Relaxed crystal structures

WMoNi2P4 (Pmmn), relaxed in r2SCAN:
{"group": "Pmmn", "origin": 2, "cell": {"a": 3.334, "b": 11.143, "c": 5.773}, "sites": [["Mo", "2a", 0.25, 0.25, 0.2466], ["W", "2b", 0.25, 0.75, 0.247], ["Ni", "4e", 0.25, 0.0003, 0.2513], ["P", "4e", 0.25, 0.1141, 0.5827], ["P", "4e", 0.25, 0.8891, 0.9163]]}

Mo2NiCuP4 (P-3m1), relaxed in r2SCAN:
{"group": "P-3m1", "cell": {"a": 3.379, "c": 11.242}, "sites": [["Ni", "1a", 0, 0, 0], ["Cu", "1b", 0, 0, 0.5], ["Mo", "2c", 0, 0, 0.2451], ["P", "2d", "1/3", "2/3", 0.1105], ["P", "2d", "1/3", "2/3", 0.3758]]}

MoCrNi2P4 (P-6m2), relaxed in r2SCAN:
{"group": "P-6m2", "cell": {"a": 3.316, "c": 10.898}, "sites": [["Mo", "1a", 0, 0, 0], ["Cr", "1b", 0, 0, 0.5], ["Ni", "2g", 0, 0, 0.255], ["P", "2h", "1/3", "2/3", 0.1419], ["P", "2i", "2/3", "1/3", 0.3752]]}

WMoNi2P4 (P-6m2), relaxed in r2SCAN:
{"group": "P-6m2", "cell": {"a": 3.333, "c": 11.142}, "sites": [["Mo", "1a", 0, 0, 0], ["W", "1b", 0, 0, 0.5], ["Ni", "2g", 0, 0, 0.2495], ["P", "2h", "1/3", "2/3", 0.1371], ["P", "2i", "2/3", "1/3", 0.3621]]}

MoNiP (P-62m), relaxed in PBE:
{"group": "P-62m", "cell": {"a": 5.853, "c": 3.753}, "sites": [["Mo", "3g", 0.5863, 0, 0.5], ["Ni", "3f", 0.2513, 0, 0], ["P", "2c", "1/3", "2/3", 0], ["P", "1b", 0, 0, 0.5]]}
